Relaxed structures: amorphous As13Se41S31Te15

A learned potential made each cell by melting and quenching, and DFT then relaxed it at 0 K.

A cell of the glass, with its volume free (As12S30Se40Te15), relaxed in r2SCAN+rVV10:
97
Lattice="14.2237 0 0 0 14.2237 0 0 0 14.2237" pbc="T T T"
S 10.311 11.524 0.028
Se 7.356 13.27 0.143
Te 5.195 2.57 0.432
S 2.579 6.712 0.384
As 13.82 7.546 0.441
S 9.091 2.813 0.581
S 13.966 12.294 0.567
Se 3.786 11.917 0.727
Se 11.631 8.563 1.007
S 11.859 4.843 1.28
S 0.554 9.204 1.616
As 2.745 8.528 1.722
Te 2.662 4.663 1.767
Se 4.567 0.851 2.197
Se 9.31 1.311 2.207
S 11.492 0.899 2.363
Se 6.646 6.17 2.52
Se 14.112 12.808 2.684
Se 4.868 11.381 2.767
Te 11.217 6.99 2.972
Te 2.28 1.687 3.051
S 0.648 5.002 3.087
As 8.577 9.343 3.446
Se 12.524 2.45 3.49
S 7.132 4.219 3.508
Te 12.173 11.22 3.609
S 9.152 4.19 3.839
Se 8.353 12.696 3.824
Se 6.927 7.707 4.291
Se 3.376 12.221 4.357
S 10.46 8.901 4.585
Se 1.546 10.756 4.625
Te 1.085 6.819 4.662
S 7.566 10.853 4.826
As 3.625 6.306 4.951
S 2.945 2.728 5.118
Se 4.12 8.66 5.415
Se 9.464 13.878 5.447
S 9.444 5.388 5.469
Se 13.005 1.774 5.84
Te 11.758 12.595 5.865
Se 13.671 3.962 6.226
S 4.893 0.212 6.345
S 2.279 9.501 6.334
As 2.668 0.881 6.423
Te 6.617 2.908 6.561
Se 9.998 3.957 7.139
Se 6.105 5.324 7.052
Se 3.739 5.459 7.2
Se 6.448 8.411 7.405
Se 4.883 12.511 7.409
Se 12.017 4.859 7.756
Se 1.089 12.854 7.953
Se 8.668 7.818 8.136
S 9.734 9.794 8.052
Se 11.78 9.117 8.211
S 2.511 1.862 8.441
S 5.688 9.903 8.843
As 11.472 0.155 8.983
Se 6.306 2.434 9.101
Se 13.321 1.643 9.22
As 0.564 10.993 9.326
Se 0.437 6.982 9.515
S 5.115 13.161 9.528
As 1.178 0.385 9.616
Te 7.2 0.149 9.707
S 0.784 4.814 9.69
S 10.077 1.782 9.865
Se 8.424 4.886 10.325
Se 4.687 5.374 10.313
S 12.187 9.287 10.394
S 11.48 12.798 10.624
S 2.256 10.801 10.813
Se 5.786 9.015 10.865
Te 9.076 7.213 11.034
As 12.919 7.271 11.195
Se 8.244 11.387 11.247
Te 3.794 7.522 11.279
Te 13.699 12.464 11.456
As 6.469 4.288 11.629
Se 1.881 4.391 11.581
S 2.558 12.603 11.633
S 10.799 2.28 11.703
Se 4 1.585 12.628
S 14.093 8.575 12.647
Se 8.793 1.964 12.822
As 6.409 11.615 12.839
As 9.329 9.965 12.858
Te 0.149 3.308 13.146
Te 1.593 0.925 13.51
Se 6.608 5.689 13.563
S 11.207 5.239 13.67
S 9.48 13.276 13.684
Se 13.148 14.084 13.693
Te 9.115 6.564 13.829
Se 7.202 9.59 13.99
Se 3.688 9.722 14.048

A cell of the glass, with its volume free (As14S32Se42Te15), relaxed in r2SCAN+rVV10:
103
Lattice="14.5203 0 0 0 14.5203 0 0 0 14.5203" pbc="T T T"
As 13.444 1.462 0.023
Se 9.01 12.697 0.106
Se 10.377 4.23 0.195
Te 3.476 0.68 0.262
Se 8.121 4.17 0.828
Se 10.105 8.033 1.017
S 0.292 6.945 1.193
Se 5.24 5.255 1.305
As 12.973 5.564 1.38
Te 12.492 10.266 1.41
Se 5.827 10.596 1.412
Te 7.579 6.583 1.696
S 2.339 2.255 1.787
Se 1.796 9.589 1.9
S 13.823 12.218 1.885
Se 8.284 1.142 2.068
Se 8.765 13.339 2.354
S 6.175 1.316 2.706
Se 3.76 6.296 2.748
As 14.271 8.481 2.664
Se 13.84 3.869 2.893
Se 11.696 6.857 2.919
As 1.291 11.668 2.902
Se 6.58 9.37 3.302
Te 10.538 10.516 3.563
Se 11.783 1.086 3.654
S 2.592 1.543 3.669
Se 1.056 0.016 4.203
S 6.168 2.018 4.636
Se 3.746 4.906 4.645
Se 4.735 8.955 4.682
As 13.586 5.318 4.796
S 0.201 10.987 4.836
S 4.242 12.334 4.81
S 7.129 5.721 4.954
As 10.292 14.127 5.046
Se 9.908 3.945 5.067
Se 11.698 12.137 5.117
Te 13.645 1.262 5.33
Se 1.343 9.255 5.548
S 8.115 11.182 5.655
S 6.395 0.42 5.899
As 4.217 14.248 6.103
Se 11.947 4.16 6.203
S 0.557 4.27 6.236
Se 9.059 9.165 6.242
As 5.269 5.946 6.253
As 4.868 10.793 6.303
As 8.828 5.652 6.414
Se 1.757 6.022 6.837
S 8.668 12.584 6.889
S 11.119 0.282 7.057
Te 13.128 8.09 7.058
Se 2.67 10.117 7.299
Se 5.601 3.818 7.372
Te 9.37 1.836 7.743
S 7.538 8.414 7.673
Se 7.578 4.593 8.345
Se 4.324 13.237 8.255
Se 1.203 1.08 8.356
S 3.049 2.263 8.402
As 13.136 11.457 8.508
Se 0.467 7.039 8.576
Se 11.426 7.233 8.75
S 11.006 11.257 9.149
Te 4.54 8.517 9.247
S 12.894 2.775 9.324
Se 8.078 0.381 9.399
S 7.413 11.213 9.521
S 13.719 13.386 9.675
Te 4.625 0.97 9.778
As 8.198 9.032 9.769
S 14.331 10.123 9.923
S 0.063 2.031 10.037
Te 12.72 5.324 9.963
Se 11.853 14.257 10.443
Te 2.53 5.274 10.48
Te 10.116 4.586 10.683
S 6.47 8.003 10.722
Se 2.979 9.188 11.137
Se 10.994 12.219 11.205
S 8.958 0.65 11.427
S 5.022 3.106 11.436
S 7.421 11.823 11.43
As 12.917 9.676 11.611
S 5.365 11.921 11.949
S 8.225 2.34 12.276
Te 3.113 7.041 12.525
Se 13.87 7.641 12.456
Te 2.465 3.509 12.637
Se 6.111 1.873 12.892
Te 10.267 6.125 12.994
Se 14.488 14.381 13.024
S 13.252 3.185 13.067
S 14.475 9.647 13.268
S 0.31 4.349 13.654
S 5.354 12.765 13.703
As 6.985 7.631 13.78
Se 8.68 9.268 13.776
Se 11.09 1.027 14.183
Se 11.257 13.156 14.229
Se 5.051 8.905 14.513
Se 1.569 13.545 14.512

A cell of the glass, with its volume free (As12S30Se40Te15), relaxed in r2SCAN+rVV10:
97
Lattice="14.2056 0 0 0 14.2056 0 0 0 14.2056" pbc="T T T"
Se 0.185 3.502 0.199
S 3.688 3.898 0.299
S 5.607 6.882 0.534
Te 6.761 12.23 0.626
Se 8.523 1.26 0.677
Se 11.249 6.82 0.835
Se 2.274 7.973 0.797
S 4.14 0.814 0.911
Se 0.556 1.316 0.916
Se 3.54 10.032 0.932
Se 9.262 8.036 1.12
As 1.952 4.813 1.259
Se 4.62 13.044 1.794
S 8.372 13.527 1.833
Se 11.31 3.243 2.008
Te 5.592 4.95 1.991
S 6.515 9.247 2.57
Te 8.811 2.798 2.669
Se 11.601 5.456 2.716
Se 13.771 9.108 2.688
S 4.562 9.827 2.87
Se 5.765 2.121 3.347
S 2.033 3.893 3.379
S 7.554 5.899 3.424
Se 8.622 10.648 3.369
Se 1.742 11.825 3.504
Se 13.15 0.088 3.623
Se 10.975 11.362 3.616
S 1.373 9.654 3.804
S 13.244 2.15 4.232
Se 12 9.303 4.189
As 2.739 5.814 4.321
As 6.504 7.61 4.286
S 2.43 0.461 5.002
Te 5.994 12.257 5.088
Se 9.091 0.724 5.183
Te 6.595 1.568 5.544
S 4.41 4.761 5.486
Te 8.506 8.935 5.468
Te 12.04 13.132 5.716
As 1.842 12.625 5.804
Se 0.971 5.741 5.976
Te 0.776 1.93 6.092
Se 10.109 3.885 6.055
S 3.797 7.921 6.469
Se 3.941 11.793 6.647
S 7.751 12.092 6.742
Se 11.2 5.783 6.833
S 4.916 6.269 6.893
Te 7.657 3.825 7.174
S 0.747 9.129 7.156
S 8.437 13.984 7.183
Se 13.634 0.358 7.449
Se 11.412 9.508 7.475
As 1.93 7.246 7.637
Te 8.559 7.033 8.016
S 12.38 4.47 8.396
Te 4.831 2.662 8.477
As 13.457 9.096 8.837
Te 10.738 12.652 8.757
S 9.935 8.904 8.972
S 13.995 5.429 9.104
As 6.047 10.093 9.054
S 14.027 11.213 9.295
S 2.568 13.515 9.372
Se 10.247 0.931 9.517
Se 6.625 7.822 9.589
Se 6.785 1.557 9.834
Se 4.057 4.659 9.809
Se 0.977 2.375 9.924
Se 3.864 9.703 10.079
S 4.295 13.281 10.448
S 1.161 0.233 10.527
S 12.114 1.593 10.475
Se 9.562 4.074 10.48
Se 12.33 11.844 10.604
Se 7.226 11.423 10.79
S 7.478 4.68 10.975
As 13.663 5.867 11.408
S 11.572 6.757 11.391
Se 0.781 7.89 11.497
Te 2.48 3.627 11.578
As 8.542 9.671 11.838
As 4.016 11.396 11.781
S 10.647 5.065 12.128
S 1.764 11.554 12.082
Te 5.996 1.382 12.174
Te 9.911 13.149 12.441
Se 11.698 1.858 12.643
Se 7.006 3.768 12.882
Se 2.612 7.155 12.853
S 6.786 8.907 12.999
As 2.359 0.648 13.635
Se 12.072 13.982 13.63
Se 9.526 10.952 13.707
As 7.64 6.953 13.769
Se 1.744 12.532 14.052

A cell of the glass, with its volume free (As12S30Se40Te15), relaxed in r2SCAN+rVV10:
97
Lattice="14.1822 0 0 0 14.1822 0 0 0 14.1822" pbc="T T T"
Se 1.67 8.171 0.425
Se 0.305 10.067 0.396
Te 6.007 10.733 0.52
As 5.52 1.275 0.551
Te 2.145 2.208 0.642
Se 7.394 13.888 0.665
Se 3.055 12.666 0.888
Se 6.473 3.306 1.38
Se 10.966 8.323 1.415
S 1.074 13.343 1.569
Se 0.296 3.46 1.897
As 12.987 7.184 1.953
Se 12.232 11.889 2.056
S 10.904 2.534 2.346
As 10.156 4.7 2.454
Se 4.972 6.639 2.533
As 0.393 11.299 2.49
Se 4.666 10.325 2.718
Se 5.378 0.374 3.05
S 6.944 7.482 2.972
Se 9.447 1.275 3.373
Se 12.245 5.37 3.404
As 6.061 2.589 3.667
Te 10.03 8.874 3.79
S 3.98 3.584 3.903
Se 13.707 8.441 3.906
As 6.569 9.548 3.975
Se 11.055 11.321 3.953
Se 13.68 0.289 4.097
Te 1.707 7.125 4.276
Se 1.417 1.659 4.532
S 4.565 5.441 4.474
Se 8.939 4.589 4.586
Se 2.863 11.025 5.295
As 9.568 2.44 5.498
As 6.108 12.557 5.549
Se 0.852 5.167 5.615
S 4.711 0.173 5.719
S 11.829 2.786 5.692
S 5.471 8.537 5.716
S 12.448 0.855 5.86
S 7.946 13.904 5.988
As 10.522 6.521 6.401
S 1.048 10.353 6.376
Se 9.207 9.728 6.514
S 9.539 12.797 6.597
S 8.628 7.622 6.81
As 4.266 9.923 6.969
As 0.144 12.278 7.044
Te 1 1.821 7.094
Se 12.252 10.976 7.212
S 6.73 3.729 7.279
S 6.165 5.675 7.553
S 0.86 6.275 7.619
S 5.753 11.592 7.6
S 4.167 5.886 7.752
Se 3.306 2.499 7.884
Se 9.975 4.681 7.998
Te 4.084 0.047 8.132
Se 11.935 7.752 8.195
As 9.411 13.077 8.893
Se 10.274 1.212 9.045
Se 6.514 0.317 9.055
Se 0.209 4.935 9.131
S 12.46 0.968 9.284
Se 0.897 12.551 9.374
Te 11.527 11.7 9.549
Te 6.8 2.745 9.601
Te 11.737 5.647 9.578
S 0.399 9.024 9.8
Se 3.979 6.997 9.947
S 5.349 8.548 9.851
Se 1.952 10.535 9.946
Te 9.853 8.477 10.649
Se 7.317 5.804 10.769
Se 5.051 5.245 11.296
Te 12.922 1.958 11.449
S 13.452 9.521 11.548
Se 3.89 1.249 11.619
Se 4.189 13.042 11.742
S 12.053 8.101 11.781
Se 7.461 11.225 11.817
S 1.846 4.43 12.133
Se 9.782 3.78 12.249
S 5.83 1.921 12.362
Te 8.227 14.052 12.381
Te 10.694 12.685 12.587
S 8.345 5.437 12.688
Se 8.822 9.539 12.739
S 0.187 5.47 12.773
Se 3.211 8.503 12.848
S 2.528 12.308 12.9
Se 12.524 0.1 13.242
S 9.162 2.09 13.47
S 3.067 4.188 13.773
Te 5.536 8.178 13.769
Te 12.955 3.949 14.06

A cell of the glass, with its volume free (As14S32Se42Te15), relaxed in r2SCAN+rVV10:
103
Lattice="14.5578 0 0 0 14.5578 0 0 0 14.5578" pbc="T T T"
Se 7.703 13.556 0.031
As 9.262 10.055 0.339
Se 12.937 14.339 0.304
Te 12.487 4.172 0.579
S 0.252 0.812 0.719
Se 0.617 7.442 0.654
Se 13.422 12.048 0.76
S 4.091 9.413 0.982
S 0.612 4.207 1.25
Se 6.59 2.031 1.335
Se 0.577 9.632 1.623
Se 7.385 10.31 1.78
Se 11.98 6.248 1.95
Se 11.109 9.717 1.907
As 1.142 5.931 2.42
S 11.989 11.628 2.443
S 8.015 1.095 2.631
Se 2.448 12.465 2.625
S 5.096 5.204 2.826
S 3.724 14.257 2.813
S 8.8 4.547 3.117
Se 9.676 2.583 3.229
Te 4.014 10.465 3.17
Se 8.084 11.841 3.441
S 13.038 2.592 3.516
Te 4.432 3.009 3.643
Te 13.253 5.822 4.133
Te 1.017 9.202 4.076
Se 6.034 8.054 4.38
Se 13.238 8.351 4.696
S 3.576 0.27 4.777
Te 1.987 3.7 4.833
As 5.694 5.671 4.908
Se 8.103 5.099 5.143
S 9.727 14.29 5.126
Se 11.879 13.886 5.153
As 12.896 1.52 5.322
S 8.103 10.715 5.322
Se 2.279 6.06 5.686
Se 0.499 0.786 5.874
Te 5.77 14.219 5.916
Se 6.134 10.935 6.369
As 5.123 8.708 6.469
Se 11.664 10.603 6.688
Se 6.223 1.976 6.864
Se 10.234 8.712 6.896
Se 11.866 2.878 7.049
As 9.457 2.272 7.179
Se 2.434 12.101 7.172
Te 8.812 13.216 7.198
Te 0.11 12.982 7.432
S 1.631 8.481 7.574
As 3.313 5.371 7.795
Se 13.074 6.255 7.766
Se 6.663 7.379 7.771
As 14.011 8.455 8.325
As 2.722 2.094 8.475
S 11.633 11.824 8.537
S 9.449 0.504 8.649
Se 11.096 7.289 8.552
S 1.656 4.126 8.667
S 2.797 7.38 8.848
Se 13.945 1.687 8.998
S 9.433 3.632 9.013
S 3.574 12.743 9.011
As 6.318 1.498 9.243
Se 7.261 3.749 9.497
Te 7.578 11.327 9.633
Se 13.543 11.53 9.623
S 1.338 0.985 9.881
As 5.835 7.81 10.005
S 3.967 11.05 10.043
S 4.343 2.288 10.084
S 0.053 8.108 10.473
Se 4.816 5.693 10.6
Te 12.14 1.093 10.803
S 7.965 7.468 10.805
As 13.446 4.705 10.996
S 9.35 10.451 11.029
S 11.459 5.785 11.438
Te 12.85 9.37 11.549
Se 2.398 10.523 11.54
Se 10.403 12.078 11.938
S 9.65 1.446 12.125
Te 6.794 12.9 12.102
As 3.326 6.62 12.291
Se 13.203 2.728 12.457
Se 1.971 4.628 12.475
Se 7.781 6.207 12.591
S 0.04 5.714 12.667
Se 6.211 10.501 12.855
Se 11.933 7.276 12.968
Te 6.66 2.28 13.169
S 2.748 11.809 13.301
S 1.168 0.839 13.383
Te 3.477 0.258 13.463
Se 4.274 2.742 13.8
S 10.165 1.944 13.968
S 4.531 6.015 14.127
Se 6.293 7.339 14.071
Se 9.896 4.091 14.332
As 4.683 11.35 14.515
Se 9.71 12.498 14.507
